Relaxed structures: CdSe/Zn0.4375Cd0.1875Mg0.375Se on Zn0.125Cd0.875Se(001)

Each layer is strained to the substrate's lattice, and an alloy is one quasirandom cell.

Bulk Zn0.4375Cd0.1875Mg0.375Se, strained in its (001) plane (3 Cd, 6 Mg, 16 Se and 7 Zn atoms), relaxed in r2SCAN+rVV10:
32
Lattice="8.5659 0 0 0 8.5659 0 0 0 11.0651" pbc="T T T"
Mg 0.004 4.338 0.693
Zn 4.26 4.355 0.718
Zn 0.018 8.496 0.67
Zn 4.265 8.507 0.704
Se 6.351 4.408 2.033
Se 6.429 8.44 1.957
Se 2.136 8.457 1.985
Se 2.201 4.4 2.056
Cd 2.166 2.118 3.414
Cd 6.396 2.111 3.396
Zn 2.165 6.456 3.425
Zn 6.407 6.455 3.415
Se 8.562 6.427 4.698
Se 4.292 6.495 4.758
Se 8.565 2.143 4.917
Se 4.28 2.072 4.982
Mg 4.285 4.339 6.224
Mg 8.564 4.341 6.222
Zn 4.291 8.498 6.208
Mg 8.565 8.509 6.218
Se 2.144 4.399 7.642
Se 2.219 8.446 7.567
Se 6.355 8.555 7.573
Se 6.423 4.29 7.65
Cd 2.177 2.112 9.029
Mg 6.395 2.114 9.04
Zn 2.175 6.45 9.015
Mg 6.396 6.452 9.024
Se 0.069 6.487 10.322
Se 4.214 6.429 10.406
Se 8.523 2.07 10.498
Se 4.325 2.147 10.581

A superlattice of the two layers (29 Cd, 7 Mg, 48 Se and 12 Zn atoms), relaxed in r2SCAN:
96
Lattice="8.5659 0 0 0 8.5659 0 0 0 35.1915" pbc="T T T"
Cd 8.561 4.345 0.788
Cd 4.286 4.351 0.793
Cd 4.287 8.505 0.82
Cd 8.561 8.507 0.787
Se 2.139 4.313 2.345
Se 6.425 4.315 2.354
Se 2.132 8.544 2.354
Se 6.433 8.541 2.363
Cd 2.14 2.148 3.876
Cd 6.425 2.148 3.88
Cd 2.138 6.426 3.936
Cd 6.426 6.425 3.946
Se 0.001 2.146 5.447
Se 4.281 2.145 5.445
Se 0.002 6.428 5.492
Se 4.279 6.429 5.487
Cd 0 0.018 7.025
Cd 4.281 0.017 7.024
Cd 0 4.273 7.024
Cd 4.281 4.274 7.022
Se 2.141 0.004 8.584
Se 6.423 0.004 8.582
Se 2.141 4.286 8.58
Se 6.423 4.286 8.578
Cd 2.138 2.147 10.134
Cd 6.426 2.147 10.132
Cd 2.138 6.426 10.14
Cd 6.426 6.426 10.139
Se 8.564 2.149 11.689
Se 4.282 2.154 11.681
Se 4.283 6.419 11.699
Se 8.565 6.425 11.707
Cd 4.282 0.013 13.226
Cd 8.564 0.013 13.249
Cd 4.283 4.277 13.259
Cd 8.564 4.278 13.261
Se 2.15 0.031 14.791
Se 6.413 0.032 14.791
Se 2.141 4.259 14.82
Se 6.423 4.258 14.821
Cd 2.154 6.441 16.312
Cd 6.41 6.441 16.311
Cd 2.158 2.13 16.406
Cd 6.406 2.13 16.409
Se 8.564 6.474 17.843
Se 4.283 6.431 17.885
Se 0 2.082 17.958
Se 4.281 2.156 18.004
Zn 4.28 4.346 19.243
Mg 8.563 4.323 19.245
Zn 0.002 8.514 19.209
Zn 4.28 8.53 19.216
Se 2.143 8.46 20.502
Se 6.423 8.466 20.501
Se 2.21 4.401 20.578
Se 6.353 4.392 20.581
Cd 2.171 2.119 21.948
Zn 2.171 6.459 21.948
Zn 6.405 6.46 21.937
Cd 6.395 2.115 21.969
Se 8.564 6.428 23.222
Se 4.294 6.491 23.29
Se 0.011 2.146 23.463
Se 4.272 2.073 23.535
Mg 0 8.504 24.743
Zn 4.293 8.489 24.749
Mg 4.29 4.344 24.761
Mg 8.562 4.351 24.753
Se 2.214 8.439 26.095
Se 6.363 8.544 26.105
Se 6.426 4.286 26.183
Se 2.144 4.393 26.166
Zn 2.175 6.442 27.54
Cd 2.174 2.106 27.559
Mg 6.389 2.105 27.564
Mg 6.399 6.442 27.558
Se 0.07 6.481 28.849
Se 4.215 6.422 28.934
Se 8.516 2.057 29.021
Se 4.326 2.135 29.112
Mg 0.017 4.326 30.268
Zn 4.26 4.347 30.317
Zn 0.019 8.486 30.274
Zn 4.26 8.494 30.313
Se 2.191 4.386 31.645
Se 6.371 4.408 31.604
Se 2.133 8.449 31.604
Se 6.429 8.427 31.567
Cd 2.156 2.122 33.033
Cd 6.411 2.122 32.972
Zn 2.149 6.428 33.029
Zn 6.414 6.428 33.017
Se 4.284 6.441 34.342
Se 8.561 6.424 34.321
Se 8.549 2.142 34.522
Se 4.301 2.134 34.551
